Relaxed structures from a DFT study of Si substituting for Al at the Σ5 (310)[001] symmetric tilt grain boundary in CsCl-type IrAl

They can include metastable forms and reference structures, such as a clean host or a free molecule. Learned potentials proposed many of the starting structures, and made any amorphous part.

A slab (Al77Ir78Si), relaxed in r2SCAN with the first 24 atoms held:
156
Lattice="8.9808 0 0 0 9.4666 0 0 0 38.58" pbc="T T F"
Al 1.499 7.913 16.852
Al 4.492 7.913 16.852
Al 7.486 7.913 16.852
Al 1.499 1.309 17.515
Al 4.492 1.309 17.515
Al 7.486 1.309 17.515
Ir 0.002 5.98 17.542
Ir 2.995 5.98 17.542
Ir 5.989 5.98 17.542
Al 1.499 4.112 18.808
Al 4.492 4.112 18.808
Al 7.486 4.112 18.808
Ir 0.002 9.014 18.815
Ir 2.995 9.014 18.815
Ir 5.989 9.014 18.815
Al 1.499 1.297 20.113
Al 4.492 1.297 20.113
Al 7.486 1.297 20.113
Ir 0.002 5.979 20.097
Ir 2.995 5.979 20.097
Ir 5.989 5.979 20.097
Al 1.499 7.908 20.777
Al 4.492 7.908 20.777
Al 7.486 7.908 20.777
Al 1.501 5.066 6.49
Al 4.495 5.066 6.49
Al 7.488 5.066 6.49
Ir 0.005 3.242 7.345
Ir 2.999 3.242 7.345
Ir 5.992 3.242 7.345
Al 1.5 1.298 8.037
Al 4.494 1.298 8.037
Al 7.488 1.297 8.037
Ir 0.003 6.148 8.191
Ir 2.997 6.148 8.191
Ir 5.99 6.148 8.191
Al 1.5 4.261 9.109
Al 4.494 4.261 9.11
Al 7.487 4.261 9.11
Ir 0.001 8.996 9.115
Ir 2.995 8.996 9.115
Ir 5.989 8.996 9.115
Al 1.5 7.114 9.977
Al 4.493 7.114 9.977
Al 7.487 7.114 9.977
Ir 0.003 2.337 10.098
Ir 2.997 2.337 10.098
Ir 5.991 2.337 10.098
Al 1.499 0.414 10.931
Al 4.493 0.414 10.931
Al 7.487 0.414 10.931
Ir 0.003 5.187 11.027
Ir 2.997 5.187 11.027
Ir 5.99 5.187 11.027
Al 1.5 3.264 11.929
Al 4.493 3.264 11.929
Al 7.487 3.264 11.929
Ir 0.003 7.991 11.965
Ir 2.996 7.991 11.965
Ir 5.99 7.991 11.965
Ir 0.002 1.347 12.907
Ir 2.996 1.347 12.907
Ir 5.99 1.347 12.907
Al 1.499 6.108 12.904
Al 4.493 6.108 12.904
Al 7.487 6.108 12.904
Ir 0.002 4.191 13.833
Ir 2.996 4.191 13.833
Ir 5.99 4.191 13.834
Al 1.499 8.907 13.83
Al 4.493 8.907 13.83
Al 7.486 8.907 13.83
Al 1.499 2.3 14.8
Al 4.493 2.3 14.801
Al 7.486 2.3 14.801
Ir 0.002 7.036 14.795
Ir 2.996 7.036 14.795
Ir 5.989 7.036 14.795
Ir 0.002 0.339 15.743
Ir 2.996 0.339 15.743
Ir 5.989 0.339 15.744
Al 1.499 5.124 15.733
Al 4.492 5.124 15.734
Al 7.486 5.124 15.734
Ir 0.002 3.208 16.715
Ir 2.996 3.208 16.715
Ir 5.99 3.208 16.715
Ir 0.002 3.203 20.903
Ir 2.996 3.203 20.903
Ir 5.989 3.203 20.903
Ir 0.002 0.331 21.889
Ir 2.996 0.331 21.889
Ir 5.989 0.331 21.889
Al 1.499 5.121 21.897
Al 4.492 5.121 21.896
Al 7.487 5.121 21.896
Al 1.499 2.297 22.81
Al 4.492 2.297 22.809
Al 7.486 2.297 22.809
Ir 0.002 7.029 22.856
Ir 2.996 7.029 22.855
Ir 5.989 7.028 22.855
Ir 0.002 4.184 23.793
Ir 2.996 4.184 23.793
Ir 5.989 4.184 23.79
Al 1.499 8.891 23.805
Al 4.494 8.891 23.804
Al 7.485 8.891 23.804
Ir 0.001 1.347 24.707
Ir 2.997 1.347 24.707
Ir 5.989 1.347 24.707
Al 1.499 6.096 24.736
Al 4.494 6.096 24.738
Al 7.485 6.096 24.738
Al 1.499 3.261 25.683
Al 4.496 3.261 25.683
Al 7.483 3.261 25.683
Ir 2.999 7.984 25.701
Ir 5.989 7.981 25.703
Ir 8.98 7.984 25.701
Al 1.5 0.427 26.642
Al 4.497 0.427 26.645
Al 7.484 0.427 26.645
Ir 0.001 5.148 26.619
Ir 2.998 5.148 26.619
Ir 5.99 5.148 26.615
Ir 0 2.342 27.537
Ir 3 2.342 27.537
Ir 5.991 2.342 27.542
Al 1.499 7.035 27.62
Al 4.491 7.036 27.663
Al 7.49 7.036 27.663
Ir 0.015 8.962 28.491
Ir 2.986 8.962 28.491
Ir 5.991 8.967 28.49
Al 1.5 4.294 28.612
Al 4.483 4.292 28.617
Al 7.497 4.292 28.617
Al 1.5 1.439 29.448
Al 4.492 1.406 29.472
Al 7.49 1.406 29.472
Ir 0.039 6.217 29.5
Ir 2.959 6.218 29.5
Ir 5.99 6.162 29.476
Ir 0.004 3.285 30.381
Ir 2.995 3.285 30.381
Ir 5.991 3.288 30.377
Si 1.5 7.966 30.455
Al 4.526 7.915 30.57
Al 7.456 7.915 30.569
Ir 0.049 0.35 31.215
Ir 2.955 0.35 31.215
Ir 5.992 0.401 31.249
Al 1.501 2.213 32.092
Al 4.477 2.207 32.084
Al 7.505 2.206 32.084

A slab (Al77Ir78Si), relaxed in r2SCAN with the first 24 atoms held:
156
Lattice="8.9808 0 0 0 9.4666 0 0 0 38.58" pbc="T T F"
Al 1.499 7.913 16.852
Al 4.492 7.913 16.852
Al 7.486 7.913 16.852
Al 1.499 1.309 17.515
Al 4.492 1.309 17.515
Al 7.486 1.309 17.515
Ir 0.002 5.98 17.542
Ir 2.995 5.98 17.542
Ir 5.989 5.98 17.542
Al 1.499 4.112 18.808
Al 4.492 4.112 18.808
Al 7.486 4.112 18.808
Ir 0.002 9.014 18.815
Ir 2.995 9.014 18.815
Ir 5.989 9.014 18.815
Al 1.499 1.297 20.113
Al 4.492 1.297 20.113
Al 7.486 1.297 20.113
Ir 0.002 5.979 20.097
Ir 2.995 5.979 20.097
Ir 5.989 5.979 20.097
Al 1.499 7.908 20.777
Al 4.492 7.908 20.777
Al 7.486 7.908 20.777
Al 1.501 5.065 6.491
Al 4.495 5.065 6.491
Al 7.488 5.065 6.491
Ir 0.005 3.241 7.346
Ir 2.999 3.241 7.346
Ir 5.992 3.241 7.346
Al 1.5 1.297 8.038
Al 4.494 1.297 8.038
Al 7.488 1.297 8.038
Ir 0.003 6.147 8.192
Ir 2.997 6.147 8.192
Ir 5.99 6.147 8.192
Al 1.5 4.261 9.11
Al 4.494 4.261 9.11
Al 7.487 4.261 9.11
Ir 0.001 8.995 9.115
Ir 2.995 8.995 9.115
Ir 5.989 8.995 9.115
Al 1.5 7.113 9.977
Al 4.493 7.113 9.977
Al 7.487 7.113 9.977
Ir 0.003 2.336 10.098
Ir 2.997 2.336 10.098
Ir 5.991 2.336 10.099
Al 1.499 0.414 10.931
Al 4.493 0.414 10.931
Al 7.487 0.414 10.931
Ir 0.003 5.187 11.028
Ir 2.997 5.187 11.028
Ir 5.99 5.187 11.028
Al 1.5 3.264 11.93
Al 4.493 3.264 11.93
Al 7.487 3.264 11.93
Ir 0.003 7.99 11.965
Ir 2.996 7.99 11.965
Ir 5.99 7.99 11.965
Ir 0.002 1.347 12.908
Ir 2.996 1.347 12.908
Ir 5.989 1.347 12.908
Al 1.499 6.108 12.904
Al 4.493 6.108 12.904
Al 7.487 6.108 12.904
Ir 0.002 4.191 13.834
Ir 2.996 4.191 13.834
Ir 5.99 4.191 13.834
Al 1.499 8.906 13.831
Al 4.493 8.906 13.831
Al 7.486 8.906 13.831
Al 1.499 2.299 14.801
Al 4.493 2.299 14.801
Al 7.486 2.299 14.801
Ir 0.002 7.036 14.795
Ir 2.996 7.036 14.795
Ir 5.989 7.036 14.795
Ir 0.002 0.339 15.743
Ir 2.996 0.339 15.743
Ir 5.989 0.339 15.744
Al 1.499 5.124 15.734
Al 4.492 5.124 15.734
Al 7.486 5.124 15.734
Ir 0.002 3.208 16.716
Ir 2.996 3.208 16.716
Ir 5.99 3.208 16.715
Ir 0.002 3.203 20.906
Ir 2.995 3.203 20.906
Ir 5.989 3.202 20.904
Ir 0.002 0.332 21.891
Ir 2.996 0.332 21.892
Ir 5.989 0.331 21.889
Al 1.499 5.121 21.895
Al 4.493 5.121 21.895
Al 7.485 5.121 21.895
Al 1.499 2.296 22.809
Al 4.494 2.297 22.81
Al 7.485 2.297 22.81
Ir 0.002 7.028 22.855
Ir 2.996 7.028 22.855
Ir 5.989 7.028 22.854
Ir 0.001 4.187 23.795
Ir 2.997 4.187 23.794
Ir 5.989 4.184 23.792
Al 1.499 8.89 23.804
Al 4.495 8.89 23.803
Al 7.484 8.89 23.803
Ir 0 1.345 24.711
Ir 2.997 1.345 24.711
Ir 5.989 1.346 24.71
Al 1.499 6.096 24.738
Al 4.488 6.097 24.738
Al 7.491 6.097 24.738
Al 1.499 3.249 25.66
Al 4.49 3.261 25.681
Al 7.489 3.261 25.681
Ir 0.001 7.98 25.7
Ir 2.997 7.98 25.7
Ir 5.989 7.982 25.7
Al 1.499 0.428 26.649
Ir 0.027 5.13 26.637
Ir 2.971 5.13 26.636
Ir 5.99 5.152 26.603
Al 4.491 0.429 26.65
Al 7.489 0.429 26.65
Ir 5.99 2.346 27.535
Ir 0.021 2.362 27.542
Ir 2.979 2.362 27.541
Al 4.497 7.043 27.65
Al 7.482 7.043 27.65
Al 1.499 7.069 27.632
Ir 3 8.966 28.49
Ir 5.99 8.974 28.491
Ir 8.98 8.966 28.49
Si 1.499 4.336 28.648
Al 4.524 4.295 28.594
Al 7.455 4.295 28.594
Ir 0.023 6.157 29.44
Ir 2.975 6.156 29.44
Al 1.5 1.382 29.46
Al 4.496 1.417 29.464
Al 7.484 1.418 29.464
Ir 5.989 6.188 29.476
Ir 0.034 3.315 30.313
Ir 2.965 3.315 30.313
Ir 5.99 3.303 30.375
Al 1.5 7.926 30.567
Al 4.484 7.93 30.567
Al 7.497 7.93 30.567
Ir 0.004 0.424 31.238
Ir 2.997 0.423 31.238
Ir 5.991 0.417 31.242
Al 4.483 2.25 32.075
Al 1.5 2.25 32.074
Al 7.497 2.25 32.074

A slab (Al77Ir78Si), relaxed in r2SCAN with the first 24 atoms held:
156
Lattice="8.9808 0 0 0 9.4666 0 0 0 38.58" pbc="T T F"
Al 1.499 7.913 16.852
Al 4.492 7.913 16.852
Al 7.486 7.913 16.852
Al 1.499 1.309 17.515
Al 4.492 1.309 17.515
Al 7.486 1.309 17.515
Ir 0.002 5.98 17.542
Ir 2.995 5.98 17.542
Ir 5.989 5.98 17.542
Al 1.499 4.112 18.808
Al 4.492 4.112 18.808
Al 7.486 4.112 18.808
Ir 0.002 9.014 18.815
Ir 2.995 9.014 18.815
Ir 5.989 9.014 18.815
Al 1.499 1.297 20.113
Al 4.492 1.297 20.113
Al 7.486 1.297 20.113
Ir 0.002 5.979 20.097
Ir 2.995 5.979 20.097
Ir 5.989 5.979 20.097
Al 1.499 7.908 20.777
Al 4.492 7.908 20.777
Al 7.486 7.908 20.777
Al 1.501 5.093 6.453
Al 4.482 5.068 6.497
Al 7.501 5.069 6.498
Ir 5.993 3.246 7.338
Ir 0.042 3.273 7.391
Ir 2.963 3.273 7.391
Al 1.5 1.257 7.976
Al 4.484 1.31 8.03
Al 7.498 1.31 8.029
Ir 0.029 6.109 8.219
Ir 2.97 6.109 8.22
Ir 5.99 6.151 8.184
Si 1.5 4.276 9.091
Al 4.527 4.263 9.117
Al 7.455 4.264 9.117
Ir 0.002 9.018 9.115
Ir 2.996 9.018 9.116
Ir 5.989 9.015 9.114
Al 4.491 7.128 9.965
Al 7.489 7.127 9.965
Al 1.5 7.157 9.981
Ir 5.991 2.342 10.099
Ir 0.027 2.371 10.094
Ir 2.974 2.371 10.094
Al 1.5 0.425 10.932
Al 4.489 0.424 10.931
Al 7.491 0.424 10.931
Ir 0.029 5.177 10.999
Ir 2.971 5.176 10.999
Ir 5.99 5.197 11.03
Al 4.49 3.268 11.928
Al 7.49 3.268 11.928
Al 1.5 3.258 11.957
Ir 0.002 7.988 11.962
Ir 2.997 7.988 11.962
Ir 5.99 7.992 11.96
Ir 0.001 1.347 12.904
Ir 2.997 1.347 12.904
Ir 5.99 1.35 12.904
Al 1.5 6.109 12.902
Al 4.489 6.11 12.9
Al 7.491 6.11 12.9
Ir 0.001 4.196 13.829
Ir 2.998 4.196 13.829
Ir 5.99 4.194 13.83
Al 1.499 8.906 13.83
Al 4.495 8.906 13.829
Al 7.484 8.906 13.83
Al 1.499 2.3 14.802
Al 4.495 2.301 14.8
Al 7.485 2.301 14.8
Ir 0.002 7.036 14.793
Ir 2.996 7.036 14.793
Ir 5.989 7.036 14.793
Ir 0.002 0.339 15.741
Ir 2.996 0.339 15.741
Ir 5.989 0.339 15.742
Al 1.499 5.125 15.734
Al 4.494 5.125 15.734
Al 7.485 5.125 15.734
Ir 0.003 3.208 16.713
Ir 2.996 3.208 16.712
Ir 5.99 3.208 16.715
Ir 0.002 3.203 20.904
Ir 2.995 3.203 20.904
Ir 5.989 3.203 20.904
Ir 0.002 0.331 21.89
Ir 2.996 0.331 21.89
Ir 5.989 0.331 21.89
Al 1.499 5.121 21.896
Al 4.492 5.121 21.896
Al 7.486 5.121 21.896
Al 1.499 2.297 22.811
Al 4.493 2.297 22.811
Al 7.486 2.297 22.811
Ir 0.002 7.03 22.853
Ir 2.996 7.03 22.853
Ir 5.989 7.03 22.853
Ir 0.002 4.184 23.79
Ir 2.996 4.184 23.79
Ir 5.989 4.184 23.79
Al 1.499 8.891 23.808
Al 4.492 8.891 23.808
Al 7.486 8.891 23.808
Ir 0.002 1.347 24.709
Ir 2.996 1.347 24.709
Ir 5.989 1.347 24.709
Al 1.499 6.099 24.735
Al 4.493 6.099 24.735
Al 7.486 6.099 24.735
Al 1.499 3.262 25.684
Al 4.493 3.262 25.684
Al 7.486 3.262 25.684
Ir 0.002 7.983 25.703
Ir 2.996 7.983 25.703
Ir 5.989 7.983 25.703
Ir 0.002 5.152 26.606
Ir 2.996 5.152 26.606
Ir 5.99 5.152 26.606
Al 1.499 0.423 26.651
Al 4.493 0.423 26.651
Al 7.487 0.423 26.651
Ir 0.003 2.341 27.538
Ir 2.997 2.341 27.538
Ir 5.99 2.341 27.538
Al 1.5 7.041 27.661
Al 4.493 7.041 27.661
Al 7.487 7.041 27.661
Ir 0.003 8.968 28.495
Ir 2.997 8.968 28.495
Ir 5.99 8.968 28.495
Al 1.499 4.288 28.593
Al 4.493 4.288 28.593
Al 7.487 4.288 28.593
Al 1.5 1.417 29.471
Al 4.493 1.418 29.471
Al 7.487 1.418 29.471
Ir 0.002 6.164 29.475
Ir 2.995 6.164 29.475
Ir 5.989 6.164 29.475
Ir 0.003 3.308 30.368
Ir 2.997 3.308 30.368
Ir 5.99 3.308 30.368
Al 1.5 7.924 30.559
Al 4.494 7.924 30.559
Al 7.487 7.924 30.559
Ir 0.004 0.409 31.244
Ir 2.998 0.409 31.244
Ir 5.991 0.409 31.244
Al 1.5 2.238 32.083
Al 4.494 2.238 32.083
Al 7.487 2.238 32.083
